Relaxed structures from a DFT study of the reaction Si3H8(g) + H* → Si2H5* + SiH4(g) (exchange with a surface group; the molecule's Si atom gives one of its own H atoms to the leaving group, and takes the surface's) at a surface Ge atom next to Ge on H-covered Si(001)-2×1

They can include metastable forms and reference structures, such as a clean host or a free molecule. Learned potentials proposed many of the starting structures, and made any amorphous part.

A slab (Ge2H56Si113), relaxed in r2SCAN+rVV10 with the first 64 atoms held:
171
Lattice="15.3748 0 0 0 15.3748 0 0 0 30" pbc="T T F"
H 1.922 0.789 6
H 5.766 0.789 6
H 9.609 0.789 6
H 13.453 0.789 6
H 1.922 3.055 6
H 5.766 3.055 6
H 9.609 3.055 6
H 13.453 3.055 6
H 1.922 4.633 6
H 5.766 4.633 6
H 9.609 4.633 6
H 13.453 4.633 6
H 1.922 6.899 6
H 5.766 6.899 6
H 9.609 6.899 6
H 13.453 6.899 6
H 1.922 8.476 6
H 5.766 8.476 6
H 9.609 8.476 6
H 13.453 8.476 6
H 1.922 10.742 6
H 5.766 10.742 6
H 9.609 10.742 6
H 13.453 10.742 6
H 1.922 12.32 6
H 5.766 12.32 6
H 9.609 12.32 6
H 13.453 12.32 6
H 1.922 14.586 6
H 5.766 14.586 6
H 9.609 14.586 6
H 13.453 14.586 6
Si 1.922 1.922 6.968
Si 5.766 1.922 6.968
Si 9.609 1.922 6.968
Si 13.453 1.922 6.968
Si 1.922 5.766 6.968
Si 5.766 5.766 6.968
Si 9.609 5.766 6.968
Si 13.453 5.766 6.968
Si 1.922 9.609 6.968
Si 5.766 9.609 6.968
Si 9.609 9.609 6.968
Si 13.453 9.609 6.968
Si 1.922 13.453 6.968
Si 5.766 13.453 6.968
Si 9.609 13.453 6.968
Si 13.453 13.453 6.968
Si 0 1.922 8.327
Si 3.844 1.922 8.327
Si 7.687 1.922 8.327
Si 11.531 1.922 8.327
Si 0 5.766 8.327
Si 3.844 5.766 8.327
Si 7.687 5.766 8.327
Si 11.531 5.766 8.327
Si 0 9.609 8.327
Si 3.844 9.609 8.327
Si 7.687 9.609 8.327
Si 11.531 9.609 8.327
Si 0 13.453 8.327
Si 3.844 13.453 8.327
Si 7.687 13.453 8.327
Si 11.531 13.453 8.327
Si 3.878 0 9.684
Si 7.653 0 9.684
Si 11.563 -0.001 9.681
Si 15.343 -0.001 9.681
Si 3.876 3.843 9.684
Si 7.655 3.844 9.685
Si 11.562 3.844 9.684
Si 15.344 3.843 9.683
Si 3.879 7.687 9.686
Si 7.655 7.687 9.687
Si 11.56 7.688 9.685
Si 15.342 7.688 9.683
Si 3.876 11.532 9.683
Si 7.655 11.531 9.684
Si 11.563 11.531 9.684
Si 15.343 11.532 9.682
Si 9.608 0 10.955
Si 1.922 3.844 10.959
Si 9.608 3.845 10.962
Si 1.922 7.688 10.957
Si 9.609 7.688 10.966
Si 1.921 11.532 10.957
Si 9.609 11.531 10.96
Si 1.921 15.372 10.955
Si 5.765 0.002 11.128
Si 5.765 3.842 11.127
Si 13.455 3.842 11.12
Si 5.768 7.684 11.133
Si 13.451 7.692 11.122
Si 5.765 11.534 11.124
Si 13.455 11.533 11.122
Si 13.453 15.37 11.118
Si 1.92 1.918 12.27
Si 9.608 1.919 12.273
Si 1.923 5.767 12.275
Si 9.608 5.765 12.284
Si 1.921 9.61 12.272
Si 9.61 9.612 12.282
Si 1.922 13.453 12.274
Si 9.609 13.455 12.272
Si 5.766 1.923 12.533
Si 13.453 1.915 12.515
Si 5.765 5.757 12.536
Si 13.455 5.767 12.515
Si 5.765 9.614 12.526
Si 13.456 9.614 12.524
Si 5.765 13.455 12.529
Si 13.454 13.453 12.525
Si 0.102 1.914 13.757
Si 3.731 1.917 13.767
Si 7.8 1.915 13.774
Si 11.429 1.91 13.756
Si 7.794 5.742 13.778
Si 11.435 5.747 13.758
Si 0.103 5.772 13.76
Si 3.732 5.765 13.776
Si 0.11 9.61 13.767
Si 3.733 9.611 13.764
Si 7.792 9.634 13.768
Si 11.429 9.635 13.766
Si 0.109 13.452 13.767
Si 3.733 13.453 13.769
Si 7.798 13.46 13.767
Si 11.423 13.459 13.764
Si 0.715 0 14.987
Si 8.41 -0.001 14.992
Si 10.818 0 14.986
Si 0.687 3.842 14.971
Si 3.085 3.837 14.963
Si 8.443 3.828 14.98
Si 10.843 3.829 14.976
Si 0.715 7.688 14.988
Si 3.123 7.692 14.986
Ge 8.369 7.691 15.036
Ge 10.859 7.688 15.03
Si 0.717 11.531 14.988
Si 3.125 11.53 14.988
Si 8.407 11.546 14.991
Si 10.815 11.546 14.99
Si 3.122 15.373 14.99
H 5.756 2.184 16.306
H 5.727 5.577 16.312
H 0.18 0.005 16.381
H 11.358 0.002 16.378
H 0.165 3.842 16.37
H 3.567 3.821 16.375
H 7.963 3.83 16.395
H 11.37 3.832 16.373
H 0.18 7.686 16.382
H 3.666 7.713 16.377
H 0.181 11.529 16.381
H 3.662 11.527 16.381
H 7.869 11.544 16.384
H 11.354 11.546 16.383
H 3.655 15.373 16.384
H 7.876 15.369 16.386
H 7.815 7.699 16.468
H 11.421 7.686 16.46
Si 5.699 2.71 17.697
Si 5.704 5.061 17.711
H 2.587 5.634 18.104
H 4.464 2.184 18.336
H 6.874 2.183 18.441
H 6.942 5.547 18.382
Si 3.842 5.909 18.851
H 3.957 7.376 19.06
H 3.751 5.25 20.18

A slab (Ge2H56Si113), relaxed in r2SCAN+rVV10 with the first 64 atoms held:
171
Lattice="15.3748 0 0 0 15.3748 0 0 0 30" pbc="T T F"
H 1.922 0.789 6
H 5.766 0.789 6
H 9.609 0.789 6
H 13.453 0.789 6
H 1.922 3.055 6
H 5.766 3.055 6
H 9.609 3.055 6
H 13.453 3.055 6
H 1.922 4.633 6
H 5.766 4.633 6
H 9.609 4.633 6
H 13.453 4.633 6
H 1.922 6.899 6
H 5.766 6.899 6
H 9.609 6.899 6
H 13.453 6.899 6
H 1.922 8.476 6
H 5.766 8.476 6
H 9.609 8.476 6
H 13.453 8.476 6
H 1.922 10.742 6
H 5.766 10.742 6
H 9.609 10.742 6
H 13.453 10.742 6
H 1.922 12.32 6
H 5.766 12.32 6
H 9.609 12.32 6
H 13.453 12.32 6
H 1.922 14.586 6
H 5.766 14.586 6
H 9.609 14.586 6
H 13.453 14.586 6
Si 1.922 1.922 6.968
Si 5.766 1.922 6.968
Si 9.609 1.922 6.968
Si 13.453 1.922 6.968
Si 1.922 5.766 6.968
Si 5.766 5.766 6.968
Si 9.609 5.766 6.968
Si 13.453 5.766 6.968
Si 1.922 9.609 6.968
Si 5.766 9.609 6.968
Si 9.609 9.609 6.968
Si 13.453 9.609 6.968
Si 1.922 13.453 6.968
Si 5.766 13.453 6.968
Si 9.609 13.453 6.968
Si 13.453 13.453 6.968
Si 0 1.922 8.327
Si 3.844 1.922 8.327
Si 7.687 1.922 8.327
Si 11.531 1.922 8.327
Si 0 5.766 8.327
Si 3.844 5.766 8.327
Si 7.687 5.766 8.327
Si 11.531 5.766 8.327
Si 0 9.609 8.327
Si 3.844 9.609 8.327
Si 7.687 9.609 8.327
Si 11.531 9.609 8.327
Si 0 13.453 8.327
Si 3.844 13.453 8.327
Si 7.687 13.453 8.327
Si 11.531 13.453 8.327
Si 3.876 0 9.682
Si 7.655 -0.001 9.682
Si 11.564 0 9.682
Si 15.34 -0.001 9.681
Si 3.876 3.844 9.684
Si 7.655 3.844 9.685
Si 11.564 3.844 9.685
Si 15.344 3.845 9.684
Si 3.878 7.687 9.687
Si 7.656 7.687 9.688
Si 11.562 7.687 9.687
Si 15.342 7.686 9.687
Si 3.876 11.532 9.682
Si 7.656 11.532 9.683
Si 11.563 11.531 9.684
Si 15.341 11.533 9.681
Si 9.61 0.001 10.954
Si 1.923 3.847 10.962
Si 9.609 3.846 10.961
Si 1.923 7.683 10.962
Si 9.609 7.688 10.967
Si 1.92 11.533 10.954
Si 9.609 11.53 10.96
Si 1.919 15.371 10.952
Si 13.453 -0.001 11.123
Si 5.764 3.844 11.125
Si 13.455 3.843 11.124
Si 5.767 7.686 11.131
Si 13.452 7.687 11.13
Si 5.766 11.534 11.122
Si 13.454 11.534 11.122
Si 5.766 15.373 11.121
Si 1.916 1.917 12.264
Si 9.609 1.92 12.271
Si 1.929 5.765 12.289
Si 9.609 5.765 12.285
Si 1.918 9.612 12.267
Si 9.608 9.612 12.283
Si 1.922 13.452 12.272
Si 9.61 13.456 12.271
Si 5.767 1.919 12.52
Si 13.452 1.92 12.524
Si 5.762 5.761 12.534
Si 13.458 5.761 12.53
Si 5.766 9.615 12.523
Si 13.455 9.615 12.524
Si 5.765 13.454 12.525
Si 13.454 13.454 12.525
Si 3.732 1.911 13.747
Si 0.107 1.918 13.763
Si 7.795 1.914 13.763
Si 11.422 1.915 13.764
Si 7.791 5.743 13.772
Si 11.43 5.741 13.768
Si 0.112 5.764 13.778
Si 3.74 5.766 13.793
Si 0.109 9.611 13.764
Si 3.732 9.616 13.753
Si 7.79 9.635 13.77
Si 11.428 9.635 13.766
Si 0.11 13.452 13.765
Si 3.734 13.453 13.766
Si 7.797 13.461 13.763
Si 11.422 13.46 13.764
Si 0.717 -0.001 14.985
Si 3.126 0.001 14.983
Si 8.405 0 14.987
Si 10.813 0 14.987
Si 0.716 3.835 14.99
Si 3.121 3.82 14.973
Si 8.408 3.828 14.984
Si 10.816 3.828 14.99
Si 0.718 7.694 14.991
Si 3.126 7.706 14.985
Ge 8.367 7.689 15.036
Ge 10.857 7.689 15.031
Si 0.718 11.531 14.985
Si 3.126 11.531 14.983
Si 8.406 11.549 14.989
Si 10.815 11.547 14.989
H 3.665 0.012 16.375
H 7.866 0.001 16.38
H 11.351 0.001 16.379
H 3.666 3.748 16.362
H 0.188 3.824 16.386
H 7.875 3.823 16.378
H 11.35 3.827 16.384
H 0.182 7.703 16.385
H 3.671 7.766 16.374
H 0.183 11.531 16.379
H 3.664 11.526 16.376
H 11.352 11.548 16.382
H 7.871 11.558 16.382
H 0.18 15.372 16.377
H 5.569 5.65 16.507
H 7.814 7.692 16.469
H 11.418 7.691 16.461
H 2.159 5.84 17.456
Si 5.348 5.695 17.98
H 6.21 2.678 18.374
Si 3.085 5.442 18.549
H 5.831 7.014 18.47
H 2.803 4.026 18.898
Si 6.524 3.971 19.035
H 7.994 4.18 19.013
H 2.791 6.281 19.741
H 6.082 3.89 20.452

A slab (Ge2H56Si113), relaxed in r2SCAN+rVV10 with the first 64 atoms held:
171
Lattice="15.3748 0 0 0 15.3748 0 0 0 30" pbc="T T F"
H 1.922 0.789 6
H 5.766 0.789 6
H 9.609 0.789 6
H 13.453 0.789 6
H 1.922 3.055 6
H 5.766 3.055 6
H 9.609 3.055 6
H 13.453 3.055 6
H 1.922 4.633 6
H 5.766 4.633 6
H 9.609 4.633 6
H 13.453 4.633 6
H 1.922 6.899 6
H 5.766 6.899 6
H 9.609 6.899 6
H 13.453 6.899 6
H 1.922 8.476 6
H 5.766 8.476 6
H 9.609 8.476 6
H 13.453 8.476 6
H 1.922 10.742 6
H 5.766 10.742 6
H 9.609 10.742 6
H 13.453 10.742 6
H 1.922 12.32 6
H 5.766 12.32 6
H 9.609 12.32 6
H 13.453 12.32 6
H 1.922 14.586 6
H 5.766 14.586 6
H 9.609 14.586 6
H 13.453 14.586 6
Si 1.922 1.922 6.968
Si 5.766 1.922 6.968
Si 9.609 1.922 6.968
Si 13.453 1.922 6.968
Si 1.922 5.766 6.968
Si 5.766 5.766 6.968
Si 9.609 5.766 6.968
Si 13.453 5.766 6.968
Si 1.922 9.609 6.968
Si 5.766 9.609 6.968
Si 9.609 9.609 6.968
Si 13.453 9.609 6.968
Si 1.922 13.453 6.968
Si 5.766 13.453 6.968
Si 9.609 13.453 6.968
Si 13.453 13.453 6.968
Si 0 1.922 8.327
Si 3.844 1.922 8.327
Si 7.687 1.922 8.327
Si 11.531 1.922 8.327
Si 0 5.766 8.327
Si 3.844 5.766 8.327
Si 7.687 5.766 8.327
Si 11.531 5.766 8.327
Si 0 9.609 8.327
Si 3.844 9.609 8.327
Si 7.687 9.609 8.327
Si 11.531 9.609 8.327
Si 0 13.453 8.327
Si 3.844 13.453 8.327
Si 7.687 13.453 8.327
Si 11.531 13.453 8.327
Si 3.876 0 9.683
Si 7.654 0 9.683
Si 11.566 -0.001 9.682
Si 15.342 0 9.684
Si 3.874 3.843 9.683
Si 7.654 3.844 9.685
Si 11.564 3.844 9.684
Si 15.343 3.843 9.684
Si 3.877 7.687 9.685
Si 7.656 7.687 9.687
Si 11.562 7.687 9.687
Si 15.341 7.687 9.686
Si 3.874 11.532 9.681
Si 7.655 11.532 9.683
Si 11.566 11.532 9.682
Si 15.343 11.532 9.683
Si 1.922 0 10.958
Si 1.922 3.845 10.96
Si 9.61 3.845 10.959
Si 1.922 7.687 10.96
Si 9.609 7.685 10.968
Si 1.922 11.531 10.958
Si 9.612 11.534 10.955
Si 9.611 15.373 10.954
Si 5.764 0 11.124
Si 13.454 0 11.125
Si 5.762 3.841 11.123
Si 13.454 3.842 11.124
Si 5.767 7.686 11.128
Si 13.45 7.687 11.13
Si 5.762 11.536 11.12
Si 13.455 11.534 11.124
Si 1.922 1.922 12.274
Si 9.612 1.919 12.268
Si 1.923 5.766 12.278
Si 9.607 5.761 12.286
Si 1.922 9.61 12.275
Si 9.615 9.616 12.274
Si 1.922 13.453 12.274
Si 9.609 13.454 12.272
Si 5.762 1.92 12.524
Si 13.454 1.921 12.526
Si 5.759 5.759 12.528
Si 13.454 5.761 12.529
Si 5.758 9.616 12.519
Si 13.455 9.615 12.527
Si 5.764 13.454 12.526
Si 13.453 13.454 12.528
Si 7.79 9.648 13.745
Si 0.109 1.921 13.767
Si 3.734 1.922 13.769
Si 7.797 1.912 13.754
Si 11.422 1.916 13.765
Si 7.784 5.734 13.77
Si 11.426 5.74 13.772
Si 0.109 5.765 13.77
Si 3.734 5.765 13.776
Si 0.11 9.611 13.768
Si 3.734 9.611 13.769
Si 11.427 9.637 13.768
Si 0.109 13.453 13.768
Si 3.734 13.453 13.767
Si 7.796 13.458 13.765
Si 11.421 13.458 13.766
Si 0.717 0 14.987
Si 3.126 -0.001 14.988
Si 8.404 0.001 14.984
Si 10.812 0 14.986
Si 0.715 3.842 14.988
Si 3.123 3.841 14.992
Si 8.407 3.818 14.985
Si 10.814 3.827 14.995
Si 0.717 7.688 14.988
Si 3.127 7.69 14.991
Ge 8.363 7.701 14.995
Ge 10.85 7.691 15.033
Si 0.718 11.532 14.988
Si 3.127 11.532 14.989
Si 8.402 11.545 14.991
Si 10.811 11.546 14.995
H 0.182 -0.001 16.381
H 3.662 -0.001 16.382
H 7.864 0.006 16.376
H 11.348 0.001 16.38
H 0.179 3.84 16.382
H 3.652 3.836 16.388
H 7.869 3.779 16.376
H 11.345 3.825 16.39
H 0.18 7.69 16.381
H 3.659 7.696 16.386
H 7.763 7.737 16.409
H 0.182 11.532 16.382
H 3.663 11.533 16.382
H 7.857 11.536 16.381
H 11.347 11.545 16.388
H 11.394 7.692 16.468
H 5.859 5.84 16.642
H 9.306 5.787 17.656
Si 6.155 5.518 18.064
H 9.454 9.153 18.08
H 5.996 4.054 18.258
H 7.098 9.174 18.581
Si 8.307 6.223 18.672
H 5.155 6.214 18.916
Si 8.4 8.556 18.942
H 8.665 5.563 19.959
H 8.698 8.898 20.357

A slab (Ge2H52Si112), relaxed in r2SCAN+rVV10 with the first 64 atoms held:
166
Lattice="15.3748 0 0 0 15.3748 0 0 0 30" pbc="T T F"
H 1.922 0.789 6
H 5.766 0.789 6
H 9.609 0.789 6
H 13.453 0.789 6
H 1.922 3.055 6
H 5.766 3.055 6
H 9.609 3.055 6
H 13.453 3.055 6
H 1.922 4.633 6
H 5.766 4.633 6
H 9.609 4.633 6
H 13.453 4.633 6
H 1.922 6.899 6
H 5.766 6.899 6
H 9.609 6.899 6
H 13.453 6.899 6
H 1.922 8.476 6
H 5.766 8.476 6
H 9.609 8.476 6
H 13.453 8.476 6
H 1.922 10.742 6
H 5.766 10.742 6
H 9.609 10.742 6
H 13.453 10.742 6
H 1.922 12.32 6
H 5.766 12.32 6
H 9.609 12.32 6
H 13.453 12.32 6
H 1.922 14.586 6
H 5.766 14.586 6
H 9.609 14.586 6
H 13.453 14.586 6
Si 1.922 1.922 6.968
Si 5.766 1.922 6.968
Si 9.609 1.922 6.968
Si 13.453 1.922 6.968
Si 1.922 5.766 6.968
Si 5.766 5.766 6.968
Si 9.609 5.766 6.968
Si 13.453 5.766 6.968
Si 1.922 9.609 6.968
Si 5.766 9.609 6.968
Si 9.609 9.609 6.968
Si 13.453 9.609 6.968
Si 1.922 13.453 6.968
Si 5.766 13.453 6.968
Si 9.609 13.453 6.968
Si 13.453 13.453 6.968
Si 0 1.922 8.327
Si 3.844 1.922 8.327
Si 7.687 1.922 8.327
Si 11.531 1.922 8.327
Si 0 5.766 8.327
Si 3.844 5.766 8.327
Si 7.687 5.766 8.327
Si 11.531 5.766 8.327
Si 0 9.609 8.327
Si 3.844 9.609 8.327
Si 7.687 9.609 8.327
Si 11.531 9.609 8.327
Si 0 13.453 8.327
Si 3.844 13.453 8.327
Si 7.687 13.453 8.327
Si 11.531 13.453 8.327
Si 3.876 0 9.683
Si 7.653 0 9.683
Si 11.564 -0.001 9.682
Si 15.342 -0.001 9.682
Si 3.875 3.843 9.684
Si 7.654 3.844 9.685
Si 11.561 3.844 9.685
Si 15.342 3.844 9.684
Si 3.878 7.686 9.686
Si 7.655 7.687 9.687
Si 11.563 7.687 9.685
Si 15.342 7.687 9.686
Si 3.876 11.532 9.682
Si 7.656 11.531 9.684
Si 11.567 11.532 9.681
Si 15.344 11.531 9.683
Si 9.609 0.001 10.954
Si 1.921 3.844 10.96
Si 9.607 3.848 10.963
Si 1.924 7.685 10.961
Si 9.61 7.687 10.963
Si 1.923 11.529 10.959
Si 9.614 11.536 10.953
Si 1.921 15.373 10.957
Si 5.764 0 11.125
Si 5.763 3.843 11.126
Si 13.452 3.843 11.124
Si 5.766 7.684 11.131
Si 13.451 7.688 11.127
Si 5.764 11.533 11.122
Si 13.455 11.532 11.124
Si 13.453 15.373 11.122
Si 1.919 1.919 12.272
Si 9.609 1.921 12.27
Si 1.924 5.764 12.28
Si 9.604 5.769 12.288
Si 1.925 9.608 12.276
Si 9.619 9.615 12.268
Si 1.922 13.451 12.274
Si 9.609 13.456 12.271
Si 5.762 1.921 12.526
Si 13.451 1.918 12.522
Si 5.761 5.76 12.535
Si 13.452 5.764 12.526
Si 5.765 9.613 12.523
Si 13.456 9.613 12.527
Si 5.764 13.454 12.526
Si 13.454 13.453 12.526
Si 7.802 9.631 13.741
Si 0.104 1.917 13.762
Si 3.73 1.918 13.766
Si 7.796 1.915 13.761
Si 11.422 1.914 13.761
Si 11.424 5.744 13.77
Si 0.106 5.765 13.767
Si 3.733 5.758 13.782
Si 7.788 5.751 13.779
Si 0.111 9.609 13.768
Si 3.738 9.608 13.771
Si 11.426 9.635 13.766
Si 0.109 13.451 13.767
Si 3.734 13.451 13.768
Si 7.796 13.458 13.764
Si 11.422 13.459 13.764
Si 8.405 0 14.985
Si 10.812 0 14.986
Si 0.704 3.839 14.982
Si 3.109 3.832 14.99
Si 8.411 3.827 14.985
Si 10.818 3.827 14.986
Si 0.715 7.686 14.988
Si 3.124 7.687 14.991
Ge 10.844 7.691 15.036
Si 0.719 11.53 14.988
Si 3.128 11.53 14.989
Si 8.403 11.539 14.98
Si 10.811 11.546 14.988
Si 0.716 15.373 14.986
Si 3.124 15.373 14.987
Ge 8.346 7.703 15.056
H 0.179 -0.001 16.379
H 3.659 0.001 16.381
H 7.867 0.001 16.378
H 11.35 0.002 16.379
H 0.168 3.837 16.376
H 3.619 3.809 16.392
H 7.892 3.807 16.383
H 11.352 3.827 16.38
H 0.18 7.687 16.382
H 3.653 7.697 16.388
H 0.183 11.53 16.382
H 3.663 11.531 16.383
H 7.864 11.53 16.373
H 11.346 11.544 16.382
H 11.403 7.696 16.467
H 5.546 5.413 16.557
H 6.339 9.088 17.043
Si 7.291 7.951 17.182
Si 6.099 6.035 17.789
H 8.289 8.321 18.222
H 6.983 5.051 18.463
H 4.972 6.37 18.698
